Relaxed point defects in MoCr2 (Fd-3m)

Each is one defect in a periodic cell, named by the atoms that it adds and removes. Nearby atoms may have rearranged, and its site needn't be the most stable one. Unless it was free, the lattice is the bulk crystal's, which may come from another functional.

Cu in place of one Mo atom (Cr32CuMo15), relaxed in r2SCAN:
48
Lattice="-6.7686 6.7686 0 0 -6.7686 -6.7686 -6.7686 0 6.7686" pbc="T T T"
Cr -1.671 -5.097 -6.744
Cr -5.095 -1.672 -6.744
Cr -1.671 -6.743 -5.098
Cr -3.383 -5.069 -5.07
Cr -5.066 -3.385 -5.07
Cr -6.74 -1.672 -5.098
Mo -0.819 -4.252 -4.253
Mo -4.251 -0.821 -4.253
Cr -5.066 -5.068 -3.386
Cr -3.373 -3.376 -3.377
Cr -8.444 -1.678 -3.393
Cr -1.691 -1.694 -3.378
Cr -6.741 0.026 -3.4
Cr -5.095 1.671 -3.4
Mo -5.956 -2.535 -2.536
Mo -9.301 0.809 -2.536
Cr -5.095 -6.742 -1.673
Cr -6.74 -5.097 -1.673
Cr -8.443 -3.392 -1.679
Cr -1.691 -3.377 -1.695
Cr -10.159 -1.677 -1.678
Cr -3.374 -1.693 -1.694
Cr -5.066 -0.002 -1.688
Cr -6.768 1.7 -1.688
Mo -4.25 -4.252 -0.821
Mo -7.598 -0.832 -0.833
Mo -0.818 -0.819 -0.82
Mo -4.236 2.531 -0.835
Cr -6.741 -3.399 0.025
Cr -5.065 -1.687 -0.003
Cr -10.166 0.026 0.026
Cr -3.383 -0.002 -0.003
Cr -8.453 1.701 -0.003
Cr -6.768 3.384 -0.004
Mo -9.301 -2.535 0.808
Cu -12.687 0.849 0.848
Mo -5.915 0.85 0.848
Mo -9.3 4.234 0.889
Cr -5.095 -3.4 1.67
Cr -6.768 -1.687 1.699
Cr -8.453 -0.002 1.7
Cr -10.167 1.671 1.67
Mo -4.236 -0.833 2.53
Mo -7.599 2.53 2.529
Cr -6.768 -0.002 3.383
Cr -10.159 3.375 3.373
Mo -9.3 0.89 4.233
Mo -12.645 4.234 4.233

Cu in place of one Cr atom (Cr31CuMo16), relaxed in r2SCAN:
48
Lattice="-6.7686 6.7686 0 0 -6.7686 -6.7686 -6.7686 0 6.7686" pbc="T T T"
Mo -0.856 -4.243 -4.243
Mo -4.243 -0.856 -4.243
Cr -3.384 -3.384 -3.384
Cr -8.428 -1.66 -3.375
Cr -1.689 -1.689 -3.364
Cr -6.769 0 -3.384
Cr -5.109 1.66 -3.393
Mo -5.913 -2.525 -2.525
Mo -9.294 0.856 -2.525
Cr -8.428 -3.375 -1.66
Cr -1.689 -3.364 -1.689
Cr -10.144 -1.66 -1.66
Cr -3.364 -1.689 -1.689
Cr -5.066 -0.001 -1.683
Cr -6.769 1.703 -1.683
Mo -4.243 -4.243 -0.856
Mo -4.198 2.57 -0.889
Mo -7.608 -0.839 -0.839
Mo -0.844 -0.844 -0.844
Cr -6.769 -3.384 0
Cr -5.066 -1.683 -0.001
Cr -10.153 0 0
Cr -3.384 0 0
Cr -8.452 1.703 -0.001
Cr -1.703 1.683 0.001
Cr -6.769 3.384 0
Cr -5.086 5.066 0.001
Mo -12.698 0.839 0.839
Mo -5.924 0.844 0.844
Mo -9.294 -2.525 0.856
Mo -9.339 4.198 0.889
Cr -5.109 -3.393 1.66
Cr -6.769 -1.683 1.703
Cr -8.452 -0.001 1.703
Cr -1.703 0.001 1.683
Cr -10.162 1.66 1.66
Cr -3.404 1.689 1.689
Cr -5.08 3.364 1.689
Cr -6.768 5.066 1.683
Mo -4.198 -0.889 2.57
Mo -7.658 2.57 2.57
Cr -6.769 0 3.384
Cr -5.08 1.689 3.364
Cu -10.153 3.384 3.384
Mo -9.339 0.889 4.198
Mo -12.648 4.198 4.198
Cr -5.086 0.001 5.066
Cr -6.768 1.683 5.066
